Relaxed structures: Fm-3m Pt(100) on P-43m Cu3VSe4(100)

8 cells of Pt(100) on 2 of Cu3VSe4(100), with [010] along [011]; the film is strained by −0.3% and −0.3% in the plane and +0.7% along its normal. The learned potential PET-MAD placed the film on the substrate, for up to three pairs of terminations. DFT then relaxed up to 6 Å on each side of the interface, with the rest of the substrate held and the rest of the film rigid, and the same atoms of each slab alone.

The interface (Cu24Pt48Se32V8), relaxed in r2SCAN+rVV10:
112
Lattice="5.5464 5.5464 0 -5.5464 5.5464 0 0 0 46.08" pbc="T T F"
Cu 2.764 2.769 6.915
Se -1.466 4.08 8.007
Se 1.457 7.002 8.004
Se 1.376 1.379 8.062
Se -1.387 9.703 8.062
Cu -0.022 2.81 9.398
Cu -2.738 5.523 9.395
Cu 2.727 5.563 9.397
Cu 0.015 8.27 9.396
V 2.77 8.315 9.37
V 2.768 2.768 9.457
Se 1.412 4.126 10.773
Se -1.422 6.956 10.772
Se 4.125 6.958 10.752
Se 1.412 9.669 10.751
Cu -2.773 2.773 12.179
Cu 2.773 2.773 12.179
Se 1.415 1.415 13.594
Se -1.415 4.131 13.594
Se 4.131 4.131 13.594
Se 1.415 6.962 13.594
V -2.773 2.773 14.952
Cu 0 2.773 14.952
V 2.773 2.773 14.952
Cu -2.773 5.546 14.952
Cu 2.773 5.546 14.952
Cu 0 8.32 14.952
Se -1.415 1.415 16.31
Se -4.131 4.131 16.31
Se 1.415 4.131 16.31
Se -1.415 6.962 16.31
Cu -2.773 2.773 17.725
Cu 2.773 2.773 17.725
Se 1.415 1.415 19.141
Se -1.415 4.131 19.141
Se 4.131 4.131 19.141
Se 1.415 6.962 19.141
V -2.773 2.773 20.499
Cu 0 2.773 20.499
V 2.773 2.773 20.499
Cu -2.773 5.546 20.499
Cu 2.773 5.546 20.499
Cu 0 8.32 20.499
Se -1.415 1.415 21.856
Se -4.131 4.131 21.856
Se 1.415 4.131 21.856
Se -1.415 6.962 21.856
Cu 2.78 2.779 23.247
Cu -2.747 2.803 23.276
Se 1.39 1.442 24.598
Se -1.384 9.665 24.616
Se -1.411 4.141 24.669
Se 1.418 7.018 24.703
Cu 0 2.777 25.92
Cu -2.798 5.574 25.854
Cu 2.871 5.556 25.869
Cu -0.01 8.412 26.02
V 2.764 2.783 26.053
V -2.756 2.826 26.218
Cu 1.103 6.555 27.23
Se -1.25 1.303 27.298
Se 1.337 4.168 27.323
Se -4.218 4.362 27.323
Se -1.436 6.87 27.306
Pt 2.706 6.964 29.194
Pt -2.717 4.171 29.25
Pt 2.822 4.166 29.295
Pt -2.858 6.976 29.311
Pt 0.014 1.42 29.406
Pt -0.045 4.16 29.4
Pt -0.037 6.986 29.437
Pt -0.048 9.725 29.381
Pt -1.438 2.787 31.329
Pt -1.427 5.543 31.33
Pt -4.169 5.568 31.325
Pt 1.389 5.586 31.313
Pt 4.116 5.574 31.32
Pt 1.391 8.346 31.328
Pt 1.372 2.797 31.35
Pt -1.41 8.36 31.357
Pt -0.022 1.408 33.288
Pt -2.791 4.184 33.29
Pt -0.021 4.188 33.287
Pt 2.755 4.19 33.288
Pt -2.798 6.953 33.283
Pt -0.018 6.952 33.285
Pt 2.745 6.955 33.29
Pt -0.02 9.735 33.291
Pt -1.407 2.797 35.235
Pt 1.367 2.797 35.235
Pt -4.18 5.57 35.235
Pt -1.406 5.57 35.235
Pt 1.367 5.57 35.235
Pt 4.14 5.57 35.235
Pt -1.406 8.344 35.235
Pt 1.367 8.344 35.235
Pt -0.019 1.41 37.207
Pt -2.793 4.183 37.207
Pt -0.019 4.183 37.207
Pt 2.754 4.183 37.207
Pt -2.793 6.957 37.207
Pt -0.019 6.957 37.207
Pt 2.754 6.957 37.207
Pt -0.019 9.73 37.207
Pt -1.405 2.799 39.13
Pt 1.368 2.799 39.13
Pt -4.178 5.572 39.13
Pt -1.405 5.572 39.13
Pt 1.368 5.572 39.13
Pt 4.141 5.572 39.13
Pt -1.405 8.346 39.13
Pt 1.368 8.346 39.13

The strained slab of Fm-3m Pt(100) alone (Pt48), relaxed in r2SCAN+rVV10:
48
Lattice="5.5464 5.5464 0 -5.5464 5.5464 0 0 0 23.04" pbc="T T F"
Pt -0.022 1.409 6.685
Pt -2.795 4.182 6.685
Pt -0.022 4.182 6.685
Pt 2.751 4.182 6.685
Pt -2.795 6.955 6.685
Pt -0.022 6.955 6.685
Pt 2.752 6.955 6.685
Pt -0.022 9.729 6.685
Pt -1.409 2.794 8.591
Pt 1.364 2.795 8.591
Pt -4.182 5.568 8.591
Pt -1.409 5.568 8.591
Pt 1.364 5.567 8.591
Pt 4.138 5.568 8.591
Pt -1.409 8.341 8.591
Pt 1.364 8.341 8.591
Pt -0.023 1.407 10.542
Pt -2.796 4.18 10.542
Pt -0.023 4.18 10.542
Pt 2.75 4.18 10.542
Pt -2.796 6.953 10.542
Pt -0.023 6.953 10.542
Pt 2.75 6.953 10.542
Pt -0.023 9.726 10.542
Pt -1.41 2.792 12.502
Pt 1.364 2.792 12.502
Pt -4.183 5.566 12.502
Pt -1.41 5.566 12.502
Pt 1.364 5.566 12.502
Pt 4.137 5.566 12.502
Pt -1.41 8.339 12.502
Pt 1.364 8.339 12.502
Pt -0.023 1.405 14.474
Pt -2.796 4.179 14.474
Pt -0.023 4.179 14.474
Pt 2.751 4.179 14.474
Pt -2.796 6.952 14.474
Pt -0.022 6.952 14.474
Pt 2.751 6.952 14.474
Pt -0.023 9.725 14.474
Pt -1.408 2.795 16.397
Pt 1.365 2.795 16.397
Pt -4.181 5.568 16.397
Pt -1.408 5.568 16.397
Pt 1.365 5.568 16.397
Pt 4.138 5.568 16.397
Pt -1.408 8.341 16.397
Pt 1.365 8.341 16.397
